Relaxed structures: Im-3m Li(110) on Cmcm ZrGe2(021)

11 cells of Li(110) on 3 of ZrGe2(021), with [1-12] along [1-12]; the film is strained by +3.2% and −0.3% in the plane and −0.2% along its normal. The learned potential PET-MAD placed the film on the substrate, for up to three pairs of terminations. DFT then relaxed up to 6 Å on each side of the interface, with the rest of the substrate held and the rest of the film rigid, and the same atoms of each slab alone.

The interface (Ge48Li55Zr24), relaxed in r2SCAN+rVV10:
127
Lattice="-1.905 8.4493 0 -11.4299 0 0 0 0 38.4" pbc="T T F"
Ge -9.524 5.065 7.333
Ge -5.714 5.065 7.333
Ge -1.904 5.065 7.333
Ge -9.521 1.159 7.65
Ge -5.711 1.159 7.65
Ge -1.901 1.159 7.65
Zr -11.43 6.876 8.476
Zr -7.62 6.876 8.476
Zr -3.81 6.876 8.476
Zr -11.432 3.267 8.655
Zr -7.622 3.267 8.655
Zr -3.812 3.267 8.655
Ge -11.426 0.446 9.232
Ge -7.616 0.446 9.232
Ge -3.806 0.446 9.232
Ge -9.526 5.3 9.805
Ge -5.716 5.3 9.805
Ge -1.906 5.3 9.805
Ge -9.527 2.878 10.622
Ge -5.717 2.878 10.622
Ge -1.907 2.878 10.622
Ge -11.43 7.987 11.081
Ge -7.62 7.987 11.081
Ge -3.81 7.987 11.081
Zr -11.431 5.197 11.831
Zr -7.621 5.197 11.831
Zr -3.811 5.197 11.831
Zr -11.432 1.482 12.069
Zr -7.622 1.482 12.069
Zr -3.812 1.482 12.069
Ge -9.525 7.152 12.757
Ge -5.715 7.152 12.757
Ge -1.905 7.152 12.757
Ge -9.525 3.714 13.148
Ge -5.715 3.714 13.148
Ge -1.905 3.714 13.148
Ge -9.525 1.312 14.054
Ge -5.715 1.312 14.054
Ge -1.905 1.312 14.054
Ge -11.43 6.323 14.446
Ge -7.62 6.323 14.446
Ge -3.81 6.323 14.446
Zr -11.43 3.517 15.16
Zr -7.618 3.516 15.164
Zr -3.805 3.518 15.165
Zr -9.529 8.286 15.4
Zr -5.716 8.284 15.403
Zr -1.911 8.292 15.409
Ge -9.522 5.475 16.093
Ge -5.713 5.47 16.122
Ge -1.91 5.486 16.103
Ge -9.526 2.105 16.593
Ge -5.712 2.084 16.575
Ge -1.905 2.096 16.588
Ge -7.613 8.116 17.381
Ge -3.824 8.148 17.402
Ge -11.427 8.164 17.393
Ge -11.441 4.616 17.929
Ge -7.623 4.585 17.975
Ge -3.802 4.596 17.979
Zr -11.438 1.796 18.601
Zr -7.594 1.771 18.564
Zr -3.835 1.768 18.563
Zr -9.542 6.639 18.589
Zr -5.713 6.612 18.649
Zr -1.907 6.674 18.609
Ge -5.702 3.841 19.613
Ge -9.605 3.884 19.605
Ge -1.851 3.899 19.596
Ge -11.416 8.425 19.91
Ge -7.613 8.361 19.875
Ge -3.828 8.43 19.917
Li -7.819 5.443 20.779
Li -3.49 5.583 20.905
Li -11.49 5.846 20.916
Li -5.745 1.959 21.375
Li -8.921 2.109 21.385
Li -2.621 2.192 21.397
Li -11.457 3.177 21.521
Li -9.471 7.979 21.511
Li -0.032 0.059 21.562
Li -5.728 7.898 21.565
Li -5.676 4.649 22.073
Li -9.669 5.198 23.586
Li -1.35 4.555 23.783
Li -3.804 6.832 23.835
Li -12.033 7.515 23.87
Li -4.53 0.861 23.991
Li -1.581 1.385 23.969
Li -7.233 3.044 23.959
Li -6.85 6.3 24.024
Li -7.351 0.098 24.137
Li -10.18 2.087 24.054
Li -4.109 3.686 24.054
Li -0.313 0.292 26.358
Li -8.799 1.06 26.358
Li -5.855 1.828 26.358
Li -2.911 2.596 26.358
Li -11.397 3.365 26.358
Li -8.453 4.133 26.358
Li -5.509 4.901 26.358
Li -2.565 5.669 26.358
Li -11.05 6.437 26.358
Li -8.107 7.205 26.358
Li -5.162 7.973 26.358
Li -4.559 0.676 28.772
Li -1.614 1.444 28.772
Li -10.1 2.212 28.772
Li -7.156 2.98 28.772
Li -4.212 3.748 28.772
Li -1.268 4.516 28.772
Li -9.754 5.284 28.772
Li -6.81 6.053 28.772
Li -3.866 6.821 28.772
Li -12.352 7.589 28.772
Li -9.408 8.357 28.772
Li -0.314 0.3 31.133
Li -8.8 1.068 31.133
Li -5.856 1.836 31.133
Li -2.912 2.604 31.133
Li -11.398 3.372 31.133
Li -8.454 4.14 31.133
Li -5.51 4.908 31.133
Li -2.565 5.676 31.133
Li -11.051 6.445 31.133
Li -8.107 7.213 31.133
Li -5.163 7.981 31.133

The strained slab of Im-3m Li(110) alone (Li55), relaxed in r2SCAN+rVV10:
55
Lattice="-1.905 8.4493 0 -11.4299 0 0 0 0 23.04" pbc="T T F"
Li -0.324 0.302 6.748
Li -8.81 1.071 6.748
Li -5.866 1.839 6.748
Li -2.921 2.607 6.748
Li -11.407 3.375 6.748
Li -8.463 4.143 6.748
Li -5.519 4.911 6.748
Li -2.575 5.679 6.748
Li -11.061 6.447 6.748
Li -8.117 7.216 6.748
Li -5.173 7.984 6.748
Li -4.566 0.68 9.107
Li -1.622 1.448 9.107
Li -10.108 2.217 9.107
Li -7.164 2.985 9.107
Li -4.22 3.753 9.107
Li -1.276 4.521 9.107
Li -9.761 5.289 9.107
Li -6.817 6.057 9.107
Li -3.873 6.825 9.107
Li -12.359 7.593 9.107
Li -9.415 8.361 9.107
Li -0.323 0.294 11.517
Li -8.808 1.062 11.517
Li -5.864 1.831 11.517
Li -2.92 2.599 11.517
Li -11.406 3.367 11.517
Li -8.462 4.135 11.517
Li -5.518 4.903 11.517
Li -2.574 5.671 11.517
Li -11.06 6.439 11.517
Li -8.116 7.207 11.517
Li -5.172 7.976 11.517
Li -4.568 0.678 13.931
Li -1.624 1.446 13.931
Li -10.11 2.214 13.931
Li -7.165 2.982 13.931
Li -4.221 3.751 13.931
Li -1.277 4.519 13.931
Li -9.763 5.287 13.931
Li -6.819 6.055 13.931
Li -3.875 6.823 13.931
Li -12.361 7.591 13.931
Li -9.417 8.359 13.931
Li -0.323 0.302 16.292
Li -8.809 1.07 16.292
Li -5.865 1.838 16.292
Li -2.921 2.606 16.292
Li -11.407 3.374 16.292
Li -8.463 4.143 16.292
Li -5.519 4.911 16.292
Li -2.575 5.679 16.292
Li -11.06 6.447 16.292
Li -8.116 7.215 16.292
Li -5.172 7.983 16.292
